Relaxed structures: amorphous SiO2/HfO2 with an oxide layer of 75% Pa and 25% Zr

Each slab has the added oxide between SiO2 below and HfO2 above. Learned potentials melted, quenched and relaxed it. DFT then relaxed only its middle, for up to 12 steps.

A slab (Hf24O115Pa6Si24Zr2), relaxed in r2SCAN:
171
Lattice="10.5 0 0 0 10.5 0 0 0 30" pbc="T T F"
O 3.287 2.171 5.537
O 3.533 9.895 5.481
O 1.272 0.677 5.57
O 3.229 7.18 5.831
O 9.991 2.781 5.924
O 2.45 4.68 6.048
Si 2.821 0.724 6.084
O 5.011 3.895 6.225
O 9.232 0.253 6.273
Si 0.002 1.269 6.331
O 7.404 2.807 6.381
Si 3.462 3.5 6.444
Si 3.416 8.642 6.512
Si 2.376 6.126 6.742
Si 8.826 3.444 6.852
O 0.836 6.633 6.904
O 8.62 5.064 6.951
Si 6.089 3.212 7.228
O 1.993 8.897 7.308
O 4.726 8.61 7.445
O 7.237 9.408 7.399
O 6.768 6.92 7.645
Si 8.752 9.887 7.573
O 3.221 0.674 7.691
O 9.786 8.64 7.745
Si 0.744 7.982 7.834
O 0.48 1.343 7.891
O 3.233 3.182 8.043
O 5.498 1.942 8.051
Si 7.53 5.58 8.067
Si 6.188 8.374 8.063
O 6.457 4.384 8.28
O 3.021 6.167 8.257
O 9.069 2.975 8.394
Si 3.953 1.817 8.592
O 8.807 0.345 8.892
Si 9.789 1.639 8.951
O 8.409 5.803 9.422
O 1.09 7.654 9.36
Si 2.491 6.883 9.618
O 6.069 8.444 9.729
O 3.614 7.921 10.061
O 3.952 1.766 10.19
O 10.354 1.689 10.45
Si 5.026 7.77 10.812
O 5.717 3.749 10.944
Si 8.955 5.414 10.891
O 2.107 5.935 10.852
O 9.715 4.011 11.08
O 5.447 6.245 11.121
Si 4.615 2.651 11.392
O 10.017 6.502 11.427
Si 9.689 2.511 11.682
O 8.126 2.065 11.822
Si 6.167 5 11.888
O 7.714 5.405 11.896
Si 1.007 6.342 12.005
O 3.395 3.48 12.081
O 5.444 1.608 12.314
O 4.693 8.307 12.339
Si 6.996 1.435 12.801
O 1.323 7.74 12.774
O 0.065 2.26 13.02
O 1.268 5.053 12.971
O 7.276 10.341 12.966
Si 2.809 4.547 13.154
O 3.692 5.915 13.291
O 5.92 4.594 13.447
Si 4.271 7.405 13.651
O 7.157 2.146 14.238
O 9.36 8.999 14.372
O 2.689 3.633 14.503
O 5.639 7.439 14.558
O 2.264 0.447 14.685
Pa 1.018 8.68 14.662
Pa 7.343 9.233 14.735
Zr 1.002 2.088 14.764
O 8.662 4.55 14.779
O 3.227 7.993 14.758
O 5.566 10.411 15.131
Pa 6.77 3.921 15.348
O 0.124 6.849 15.303
O 10.108 1.065 15.762
O 0.339 3.615 15.916
O 4.951 2.66 16.031
Pa 3.985 0.713 16.123
O 4.862 5.413 16.246
Zr 3.319 4.141 16.43
Pa 9.882 5.265 16.375
Hf 4.899 7.425 16.599
O 6.678 8.343 16.599
O 1.237 9.137 16.63
O 8.173 10.117 16.691
Si 8.906 1.058 16.812
O 2.423 2.17 16.757
O 7.86 2.33 16.797
O 7.699 5.448 16.837
O 1.995 5.52 16.896
O 3.942 9.202 17.044
O 9.183 1.088 18.436
O 3.692 0.721 18.532
O 3.494 7.185 18.51
O 6.002 7.209 18.474
Hf 7.287 9.016 18.54
O 6.472 0.476 18.641
O 6.219 3.92 18.616
O 3.492 3.952 18.565
O 0.857 7.308 18.597
O 8.619 7.378 18.594
Pa 2.161 9.106 18.577
O 1.12 0.469 18.682
O 0.953 3.9 18.695
O 8.803 4.061 18.688
Hf 7.38 5.631 18.929
Hf 2.134 2.212 18.97
Hf 7.427 2.305 18.957
Hf 2.04 5.646 18.97
Hf 4.939 0.421 20.113
Hf 9.962 7.453 20.135
O 5.913 9.07 20.13
Hf 10.109 0.438 20.168
Hf 4.804 3.919 20.163
Hf 10.072 3.924 20.228
Hf 4.756 7.346 20.157
O 0.651 9.152 20.318
O 8.611 9.335 20.323
O 5.917 2.193 20.421
O 5.902 5.663 20.44
O 0.685 2.17 20.481
O 0.605 5.702 20.46
O 3.408 9.177 20.47
O 8.616 2.208 20.631
O 3.38 2.251 20.598
O 3.356 5.666 20.602
O 8.586 5.737 20.63
O 9.748 0.447 22.27
O 4.496 0.457 22.256
O 9.749 3.949 22.273
O 4.497 3.954 22.256
O 4.498 7.456 22.253
O 9.749 7.451 22.273
O 1.969 7.454 22.45
O 1.969 0.451 22.451
O 7.221 0.461 22.463
O 1.972 3.954 22.454
O 7.223 3.957 22.461
O 7.225 7.459 22.462
Hf 3.089 2.204 22.737
Hf 3.088 5.706 22.737
Hf 3.087 9.204 22.735
Hf 8.34 2.207 22.757
Hf 8.34 5.707 22.757
Hf 8.339 9.21 22.756
Hf 0.507 0.45 23.85
Hf 5.748 0.459 23.845
Hf 5.75 3.958 23.844
Hf 5.75 7.459 23.841
Hf 0.509 3.951 23.852
Hf 0.507 7.452 23.852
O 4.458 2.211 24.213
O 9.717 2.201 24.226
O 4.457 5.711 24.211
O 9.712 5.699 24.23
O 4.457 9.209 24.209
O 9.712 9.207 24.229
O 1.659 2.2 24.269
O 6.9 2.21 24.279
O 1.655 5.705 24.269
O 6.897 5.709 24.274
O 1.656 9.199 24.269
O 6.897 9.21 24.275

A slab (Hf24O115Pa6Si24Zr2), relaxed in r2SCAN:
171
Lattice="10.5 0 0 0 10.5 0 0 0 29" pbc="T T F"
O 6.418 1.572 5.112
O 6.151 4.342 5.137
O 4.098 6.416 5.113
O 1.29 6.825 5.157
O 8.534 3.008 5.284
O 9.166 7.465 5.257
O 7.341 9.453 5.418
O 0.769 2.7 5.683
Si 6.956 3.012 5.681
O 10.021 4.987 5.746
Si 5.498 5.743 5.745
O 6.619 6.899 5.689
O 4.811 10.078 5.677
Si 6.309 0.128 5.871
Si 10.364 6.546 5.887
Si 2.75 7.057 5.852
Si 7.791 7.989 5.971
O 2.642 0.963 6.141
Si 9.867 3.431 6.092
O 2.774 8.665 6.082
Si 3.431 10.082 6.505
Si 2.055 2.389 6.64
O 3.116 3.634 6.66
O 2.64 6.227 7.245
O 6.863 2.955 7.314
O 5.06 5.32 7.251
O 6.517 0.387 7.456
O 10.346 6.828 7.498
Si 3.524 4.917 7.604
O 8.091 8.083 7.579
O 9.66 3.035 7.667
O 3.594 10.123 8.112
O 1.585 2.335 8.198
Si 6.589 1.735 8.341
Si 9.029 7.041 8.418
O 8.13 5.674 8.592
Si 0.145 2.523 8.868
O 5.136 2.183 9.034
O 3.43 4.348 9.091
O 10.388 1.1 9.572
O 7.465 1.404 9.655
Si 3.558 9.787 9.687
Si 4.636 3.537 9.808
O 5.875 4.575 9.762
O 9.514 7.62 9.832
Si 7.335 5.175 9.936
O 3.37 8.186 9.947
O 0.221 3.552 10.116
O 2.297 0.076 10.327
O 4.962 10.215 10.381
O 8.21 3.986 10.571
Si 0.798 0.48 10.784
O 7.168 6.396 11.023
Si 10.302 8.107 11.148
O 10.415 9.688 11.117
Si 9.667 4.009 11.245
O 4.167 3.115 11.29
O 3.196 5.822 11.337
Si 2.907 7.424 11.305
O 1.287 7.524 11.371
Pa 6.404 0.816 11.459
O 10.071 5.506 11.636
O 0.88 1.389 12.109
O 6.594 2.643 12.466
O 9.455 7.828 12.529
Si 6.903 6.368 12.614
O 3.7 8.002 12.591
O 9.482 3.232 12.693
O 7.992 10.454 12.655
Pa 3.515 4.488 12.898
O 5.433 5.806 13.058
O 5.281 0.221 13.161
O 6.831 7.868 13.303
O 7.935 5.363 13.376
O 1.459 4.768 13.467
Pa 10.299 5.974 13.685
Hf 10.348 1.631 13.827
Hf 7.565 3.333 13.983
Hf 8.585 9.091 13.957
O 1.114 7.589 14.175
Zr 4.844 7.613 14.206
O 10.466 10.112 14.239
O 3.585 3.207 14.411
Si 5.179 0.664 14.7
O 8.643 1.932 14.748
O 3.631 6.006 14.924
O 3.629 0.747 15.075
O 5.984 2.03 15.125
O 8.932 7.191 15.091
O 3.534 8.634 15.245
O 0.815 2.497 15.35
O 9.508 4.638 15.456
Pa 1.578 9.07 15.473
O 6.719 4.356 15.63
O 5.894 9.975 15.58
O 8.407 9.723 15.867
Hf 2.758 2.242 16.026
O 6.112 7.072 15.967
Si 2.86 5.83 16.334
Hf 7.851 5.918 16.279
O 2.148 4.367 16.385
O 1.725 0.398 16.571
O 1.674 6.926 16.651
Si 7.101 10.057 16.706
Hf 6.266 2.887 16.994
Pa 0.057 3.825 17.146
O 7.135 1.062 17.405
O 4.311 2.435 17.454
O 3.921 5.939 17.607
O 0.354 9.048 17.648
O 9.763 1.898 17.701
O 8.158 3.828 17.698
O 9.508 5.929 17.689
Hf 5.484 7.558 17.845
O 3.979 8.868 17.781
O 6.82 9.03 17.913
O 1.747 2.397 18.145
Hf 0.589 0.47 18.271
O 6.953 6.151 18.307
Hf 0.485 7.206 18.427
O 1.313 5.227 18.753
O 6.427 2.851 19.167
Pa 8.202 1.963 19.349
Zr 3.445 2.021 19.369
O 2.065 0.262 19.548
Hf 8.452 5.534 19.47
Hf 3.091 5.713 19.525
O 2.014 7.568 19.633
Hf 3.337 9.177 19.558
O 9.663 0.51 19.867
O 9.446 3.811 19.943
O 3.948 3.901 19.949
O 9.623 7.098 19.945
O 4.568 7.309 19.893
O 4.534 0.386 19.964
O 3.17 2.091 21.632
O 8.42 2.091 21.635
O 3.17 5.593 21.632
O 8.42 5.592 21.634
O 3.171 9.091 21.632
O 8.42 9.089 21.634
O 0.447 2.088 21.834
O 5.699 2.09 21.83
O 0.448 5.588 21.833
O 5.699 5.589 21.829
O 0.448 9.088 21.831
O 5.698 9.09 21.829
Hf 4.587 0.341 22.116
Hf 9.837 0.336 22.119
Hf 4.587 3.841 22.115
Hf 9.836 3.837 22.12
Hf 4.586 7.34 22.115
Hf 9.836 7.337 22.12
Hf 1.923 2.087 23.219
Hf 7.172 2.089 23.22
Hf 1.923 5.587 23.219
Hf 7.173 5.589 23.22
Hf 1.924 9.086 23.218
Hf 7.172 9.089 23.219
O 0.778 0.336 23.645
O 3.22 0.339 23.589
O 6.027 0.34 23.642
O 8.469 0.338 23.592
O 0.778 3.838 23.647
O 3.219 3.839 23.588
O 6.027 3.841 23.643
O 8.468 3.841 23.593
O 0.78 7.337 23.644
O 3.22 7.34 23.591
O 6.028 7.34 23.641
O 8.469 7.34 23.594

A slab (Hf24O115Pa6Si24Zr2), relaxed in r2SCAN:
171
Lattice="10.5 0 0 0 10.5 0 0 0 30" pbc="T T F"
O 5.259 4.156 5.443
O 2.559 4.74 5.373
O 4.433 6.752 5.387
O 10.474 4.151 5.71
Si 4.066 5.213 5.821
O 2.59 8.597 5.82
O 5.955 1.586 5.928
O 5.133 9.379 5.883
O 7.864 3.404 6.121
O 10.284 9.016 6.098
Si 4.122 8.143 6.226
Si 6.244 3.152 6.307
Si 1.242 4.993 6.325
O 0.971 6.608 6.356
O 7.634 10.082 6.384
Si 6.064 0.06 6.541
Si 1.165 8.214 6.527
Si 9.262 3.897 6.785
Si 8.955 9.348 7.024
O 3.843 5.244 7.42
O 9.126 5.378 7.427
O 8.441 7.936 7.597
O 4.256 7.725 7.824
O 5.896 3.523 7.853
O 1.379 4.453 7.877
O 5.434 0.229 8.041
O 9.848 2.943 8
O 1.408 8.662 8.061
O 6.817 6.023 8.201
O 9.446 10.3 8.238
Si 8.358 6.497 8.277
Si 3.867 6.323 8.614
Si 6.134 4.733 8.915
Si 0.545 3.571 8.974
O 7.244 1.317 9.244
Si 5.618 1.038 9.441
O 1.582 2.402 9.403
O 2.577 6.686 9.45
Si 8.583 0.401 9.499
Si 1.732 8.062 9.539
O 4.291 2.048 9.562
O 4.86 5.503 9.604
O 8.788 6.4 9.82
O 0.154 4.598 10.131
O 6.923 4.062 10.164
O 0.458 7.475 10.321
O 8.157 9.56 10.342
O 9.506 1.378 10.43
Si 2.889 2.298 10.364
O 2.496 9.183 10.418
Si 10.18 6.084 10.593
O 5.534 0.402 10.919
O 2.774 3.518 11.414
O 2.501 1.079 11.457
Si 6.96 4.037 11.787
Si 2.577 9.971 11.834
Si 8.028 9.316 11.948
Si 9.132 1.658 11.99
O 7.895 2.733 12.213
O 10.043 5.846 12.176
O 7.49 5.46 12.333
O 5.494 3.787 12.419
O 8.699 7.953 12.45
O 6.509 9.142 12.463
Si 5.485 10.393 12.475
O 8.648 0.204 12.57
O 3.971 9.815 12.662
O 10.396 2.237 12.776
O 1.409 9.54 12.84
Si 8.699 6.39 12.904
Hf 1.856 2.779 13.034
O 5.991 0.937 13.592
Si 4.804 3.849 13.904
O 3.68 2.616 14.069
O 3.94 5.176 14.187
O 1.582 1.21 14.444
O 1.144 3.922 14.485
O 8.754 6.245 14.48
O 1.905 7.385 14.564
Hf 7.204 1.977 14.856
O 8.678 3.453 14.914
O 5.952 3.521 14.979
Pa 1.422 9.352 14.993
O 9.029 0.861 15.144
Zr 10.385 2.311 15.316
O 9.751 8.887 15.409
Pa 2.504 5.724 15.727
O 6.193 9.263 15.772
O 3.378 10.255 15.928
Hf 3.033 1.899 15.985
Pa 8.838 5.19 16.316
Pa 8.095 9.418 16.39
O 3.933 7.283 16.5
O 2.829 3.93 16.574
O 0.337 6.152 16.573
O 7.138 1.273 16.703
O 1.196 1.564 16.848
O 7.822 7.105 16.859
O 1.394 8.761 17.007
Hf 4.55 8.976 17.02
O 10.059 3.364 17.132
O 4.415 1.946 17.341
O 7.481 4.108 17.498
Hf 0.52 7.441 18.183
O 6.349 8.853 18.299
Zr 7.527 2.342 18.442
O 9.178 8.667 18.386
O 9.302 0.836 18.53
O 2.115 6.38 18.629
Hf 0.375 2.277 18.662
O 9.362 6.029 18.763
O 5.835 6.213 18.86
Hf 7.555 7.116 18.896
O 5.97 0.836 19.007
O 3.814 9.373 19.113
O 2.304 1.418 19.159
Hf 4.305 2.138 19.242
O 9.034 3.057 19.682
O 6.121 3.185 19.689
O 0.895 3.89 19.78
O 0.854 8.908 19.843
O 3.767 3.952 19.879
Pa 5.831 9.747 20.23
Pa 9.386 9.939 20.212
Hf 5.598 5.014 20.34
Hf 2.316 5.324 20.255
Hf 2.317 10.274 20.263
Hf 9.533 4.837 20.389
O 7.615 8.494 20.5
O 0.496 0.818 20.821
O 7.617 5.767 20.759
O 7.64 0.575 20.855
O 4.122 0.764 20.901
O 0.535 6.163 20.944
O 4.05 6.249 20.961
O 2.329 4.879 22.524
O 5.83 4.879 22.524
O 9.331 4.879 22.523
O 2.33 10.128 22.526
O 5.829 10.129 22.525
O 9.332 10.128 22.526
O 2.33 2.154 22.718
O 5.83 2.154 22.72
O 9.328 2.154 22.717
O 2.329 7.406 22.716
O 5.83 7.405 22.719
O 9.329 7.405 22.717
Hf 0.578 1.039 23.007
Hf 4.079 1.039 23.008
Hf 7.579 1.04 23.009
Hf 0.579 6.289 23.006
Hf 4.079 6.29 23.006
Hf 7.579 6.29 23.007
Hf 2.33 3.625 24.107
Hf 5.83 3.626 24.107
Hf 9.33 3.626 24.107
Hf 2.33 8.875 24.108
Hf 5.831 8.876 24.109
Hf 9.331 8.875 24.109
O 0.579 2.478 24.53
O 4.08 2.478 24.533
O 7.579 2.477 24.536
O 0.579 4.92 24.48
O 4.079 4.92 24.48
O 7.582 4.919 24.48
O 0.58 7.727 24.532
O 4.079 7.727 24.532
O 7.58 7.727 24.534
O 0.581 10.17 24.483
O 4.08 10.169 24.484
O 7.58 10.168 24.483

A slab (Hf24O115Pa6Si24Zr2), relaxed in r2SCAN:
171
Lattice="10.5 0 0 0 10.5 0 0 0 29" pbc="T T F"
O 8.712 0.802 5.027
O 0.924 1.578 5.142
O 3.571 0.845 5.194
O 3.072 6.178 5.183
O 9.361 3.34 5.269
O 2.744 3.464 5.283
O 6.132 10.405 5.425
O 8.337 8.736 5.468
Si 9.87 1.815 5.606
O 0.664 5.128 5.59
Si 2.43 1.911 5.711
O 8.807 6.131 5.678
O 4.128 8.732 5.653
Si 2.249 4.91 5.831
Si 7.721 10.218 5.77
Si 9.651 4.77 6.013
Si 4.583 10.281 5.952
Si 3.612 7.319 6.239
Si 8.448 7.494 6.509
O 4.711 6.505 7.117
O 9.931 1.533 7.21
O 7.008 7.413 7.203
O 2.352 7.602 7.249
O 2.51 1.845 7.338
O 7.852 10.403 7.383
O 2.392 4.998 7.456
O 4.439 0.126 7.555
O 9.295 4.494 7.585
O 9.434 7.773 7.787
O 7.606 2.42 7.879
O 6.715 4.896 7.967
Si 6.062 6.389 7.978
Si 8.604 1.15 8.064
Si 7.96 3.932 8.338
Si 2.115 6.365 8.287
Si 3.667 1.329 8.357
O 4.771 2.489 8.733
O 0.651 6.318 8.929
Si 9.944 7.324 9.26
O 2.784 0.633 9.524
O 3.124 6.535 9.527
O 5.903 6.874 9.531
O 8.962 0.818 9.581
O 8.644 6.568 9.817
O 8.301 3.977 9.924
Si 4.692 2.94 10.312
O 4.644 4.532 10.289
O 10.489 8.236 10.534
Si 2.178 1.382 10.822
O 0.575 1.745 10.796
Si 8.518 5.314 10.818
Si 3.544 5.62 10.774
Si 9.568 1.103 11.05
O 3.255 2.575 10.993
O 5.94 2.28 11.067
Si 6.028 6.771 11.148
O 2.196 4.928 11.35
O 9.928 5.23 11.604
O 7.132 5.628 11.615
O 4.503 6.502 11.762
O 9.649 10.202 11.84
O 8.46 1.955 11.892
O 6.463 8.146 11.874
O 2.412 0.413 12.074
Si 10.269 8.729 12.105
Si 6.877 1.864 12.328
Si 0.922 5.352 12.261
O 1.335 6.843 12.727
O 6.437 0.404 12.895
O 9.301 7.805 13.004
O 0.982 9.229 13.254
Si 1.555 0.289 13.419
O 6.607 2.962 13.5
O 0.74 4.367 13.53
O 0.43 1.415 13.62
Pa 6.435 8.956 13.816
O 4.179 8.853 14.133
Zr 2.438 7.654 14.277
O 7.251 7.049 14.644
O 2.547 0.362 14.678
O 3.301 5.978 14.829
O 8.081 9.688 14.781
Pa 9.201 6.872 15.011
Pa 0.22 3.03 15.051
O 2.592 3.087 15.217
O 8.769 4.602 15.248
O 8.573 1.903 15.389
O 0.718 7.009 15.387
Pa 7.007 3.247 15.538
Pa 3.953 10.264 16.096
O 2.469 8.612 16.222
Zr 9.119 0.039 16.316
O 5.568 1.433 16.284
Pa 3.178 4.584 16.322
O 5.543 4.612 16.256
O 5.67 8.861 16.267
O 0.334 1.305 16.397
O 0.877 4.548 16.378
O 9.671 8.561 16.438
Hf 0.929 8.074 17.503
O 7.779 0.144 17.78
O 2.639 0.337 17.755
O 2.162 6.245 17.805
O 7.271 3.19 17.872
O 7.26 6.579 17.967
O 2.109 3.196 18.095
O 4.694 6.559 18.107
O 10.096 6.561 18.12
Hf 5.944 8.196 18.185
O 10.397 10.082 18.232
O 10.035 3.113 18.262
O 4.737 3.193 18.258
O 4.995 10.127 18.295
Hf 0.861 1.442 18.435
Hf 6.036 1.458 18.408
Hf 6.017 4.921 18.439
Hf 0.702 4.829 18.509
O 2.199 8.452 19.198
O 7.437 8.548 19.518
Hf 3.293 6.665 19.614
Hf 8.644 6.733 19.593
Hf 8.803 10.117 19.634
Hf 3.39 10.165 19.627
Hf 3.351 3.135 19.728
Hf 8.577 3.138 19.669
O 7.456 4.88 19.844
O 7.435 1.449 19.877
O 2.186 1.367 19.996
O 2.164 4.918 19.966
O 4.718 1.404 20.079
O 9.982 1.377 20.09
O 4.713 4.942 20.093
O 9.922 4.932 20.122
O 4.648 8.33 20.052
O 9.855 8.369 20.159
O 3.532 3.142 21.765
O 8.787 3.16 21.764
O 3.538 6.631 21.77
O 8.79 6.66 21.763
O 8.784 10.149 21.772
O 3.532 10.155 21.774
O 0.809 3.153 21.966
O 6.061 3.151 21.952
O 6.063 6.648 21.954
O 0.817 6.654 21.963
O 0.81 10.151 21.979
O 6.056 10.152 21.968
Hf 4.941 4.898 22.248
Hf 10.197 4.906 22.25
Hf 4.941 1.403 22.254
Hf 10.198 1.403 22.257
Hf 4.949 8.397 22.252
Hf 10.197 8.401 22.261
Hf 7.526 3.155 23.345
Hf 7.531 6.651 23.345
Hf 2.281 3.149 23.353
Hf 2.281 6.645 23.355
Hf 2.282 10.149 23.362
Hf 7.529 10.153 23.352
O 3.571 1.402 23.73
O 8.817 1.41 23.718
O 3.571 4.889 23.724
O 8.818 4.91 23.715
O 3.573 8.393 23.718
O 8.821 8.402 23.728
O 1.13 1.404 23.787
O 6.378 1.408 23.777
O 1.128 4.904 23.782
O 6.376 4.902 23.774
O 1.133 8.396 23.792
O 6.382 8.399 23.776

A slab (Hf24O115Pa6Si24Zr2), relaxed in r2SCAN:
171
Lattice="10.5 0 0 0 10.5 0 0 0 30" pbc="T T F"
O 4.519 5.859 5.455
O 6.736 7.377 5.594
O 4.384 8.617 5.557
O 4.951 3.143 5.79
O 8.844 5.83 5.933
O 5.227 0.574 5.992
Si 5.155 7.275 5.978
O 8.979 3.137 6.131
O 2.621 10.382 6.244
O 0.638 4.596 6.389
Si 4.517 4.554 6.446
Si 8.043 7.101 6.529
Si 4.161 9.939 6.464
O 8.569 0.456 6.638
Si 9.541 4.578 6.648
O 9.036 8.365 6.591
O 1.422 2.11 6.699
Si 5.426 1.963 6.807
O 3.075 4.313 7.14
Si 8.461 1.982 7.153
Si 1.598 0.597 7.28
Si 1.624 3.633 7.253
O 6.899 2.22 7.373
Si 9.264 9.726 7.428
O 0.322 10.137 7.472
O 5.689 4.797 7.553
O 5.017 7.252 7.605
O 7.51 6.721 8.027
O 4.37 9.854 8.103
O 4.508 1.939 8.161
O 9.303 4.631 8.282
Si 6.006 6.187 8.326
O 9.339 2.092 8.535
O 2.257 0.732 8.758
O 1.1 3.578 8.806
Si 3.866 0.668 8.944
O 8.564 9.489 8.895
Si 10.008 3.449 9.167
O 2.525 6.364 9.501
O 5.34 6.185 9.805
O 10.335 7.577 9.845
Si 3.823 5.684 10.237
Si 9.191 8.751 10.271
O 4.059 4.068 10.361
Si 1.235 6.913 10.42
O 4.276 0.694 10.479
O 9.614 3.544 10.71
O 7.774 8.284 10.947
O 0.924 5.574 11.268
O 7.18 4.479 11.414
O 1.977 7.985 11.395
O 10.062 9.626 11.363
Si 8.644 4.007 11.938
O 3.833 5.98 11.868
O 5.107 8.843 12.048
O 2.013 0.087 12.237
Pa 5.253 3.955 12.154
Si 6.752 8.62 12.201
O 5.845 1.871 12.411
Pa 4.105 0.552 12.532
Si 0.496 10.056 12.657
Si 0.548 5.212 12.808
O 9.429 5.154 12.79
O 7.242 10.036 12.803
O 8.421 2.776 12.931
O 3.522 2.768 13.081
Pa 3.103 7.677 13.141
O 1.157 3.8 13.292
O 7.11 7.458 13.263
O 10.044 0.551 13.54
Zr 7.59 1.205 13.705
O 1.202 6.362 13.735
O 0.964 8.932 13.789
O 5.869 4.167 14.105
O 4.627 7.034 14.138
Si 2.302 3.06 14.179
O 4.242 10.295 14.454
O 1.809 1.615 14.672
Si 7.551 7.373 14.82
O 9.045 7.953 15.028
O 6.064 1.301 15.195
O 7.545 5.811 15.237
O 2.813 3.933 15.443
Hf 0.109 1.016 15.491
O 8.581 1.156 15.491
Si 6.356 4.774 15.533
O 2.65 7.595 15.513
Pa 0.54 7.662 15.633
O 6.47 8.119 15.779
Si 4.801 0.351 16.024
Hf 4.646 7.461 16.18
O 5.061 5.454 16.258
O 10.383 2.849 16.363
O 6.927 3.661 16.545
O 0.024 5.878 16.481
O 3.926 1.627 16.642
O 0.261 9.838 16.646
O 3.981 9.476 16.704
Hf 7.312 1.601 16.952
O 6.139 10.448 17.126
Pa 3.49 3.609 17.477
Pa 10.396 4.243 17.896
O 2.122 5.13 18.076
O 8.486 0.248 18.239
O 5.771 2.335 18.334
O 1.633 2.68 18.269
O 8.45 5.378 18.294
O 4.87 7.572 18.26
O 1.495 7.942 18.274
O 8.508 2.77 18.376
O 8.67 8.205 18.49
Hf 3.3 9.13 18.606
O 4.983 4.77 18.707
Hf 10.418 9.38 18.733
Hf 6.901 4.129 18.816
Zr 6.893 9.394 18.797
O 1.887 10.462 18.954
O 4.778 10.195 19.37
O 10.456 5.548 19.754
Hf 1.705 6.565 19.921
Hf 8.636 6.712 19.885
Hf 8.674 1.512 19.997
Hf 1.509 1.641 19.984
Hf 4.981 6.433 20.02
O 10.289 0.312 20.133
Hf 5.274 1.464 20.056
O 6.882 5.57 20.248
O 7.024 0.294 20.261
O 3.43 2.366 20.297
O 10.362 2.832 20.389
O 3.324 8.056 20.364
O 6.831 8.051 20.351
O 10.416 8.053 20.396
O 6.936 2.863 20.497
O 3.282 5.526 20.455
O 1.642 1.655 22.102
O 5.134 1.653 22.103
O 8.629 1.653 22.104
O 1.638 6.911 22.077
O 5.131 6.906 22.081
O 8.63 6.908 22.078
O 1.638 4.181 22.287
O 5.134 4.179 22.297
O 8.634 4.178 22.293
O 1.641 9.438 22.275
O 5.143 9.436 22.278
O 8.638 9.436 22.276
Hf 3.385 3.063 22.589
Hf 6.883 3.065 22.59
Hf 10.387 3.067 22.585
Hf 3.39 8.319 22.557
Hf 6.889 8.318 22.56
Hf 10.389 8.321 22.555
Hf 1.641 0.397 23.679
Hf 5.141 0.397 23.682
Hf 8.639 0.397 23.681
Hf 1.637 5.659 23.666
Hf 5.134 5.659 23.673
Hf 8.636 5.659 23.668
O 3.383 6.951 24.035
O 6.883 6.952 24.036
O 10.385 6.951 24.027
O 3.388 1.691 24.064
O 6.883 1.693 24.065
O 10.388 1.692 24.055
O 3.382 4.509 24.11
O 6.886 4.512 24.108
O 10.388 4.512 24.102
O 3.392 9.747 24.093
O 6.893 9.748 24.099
O 10.39 9.749 24.093
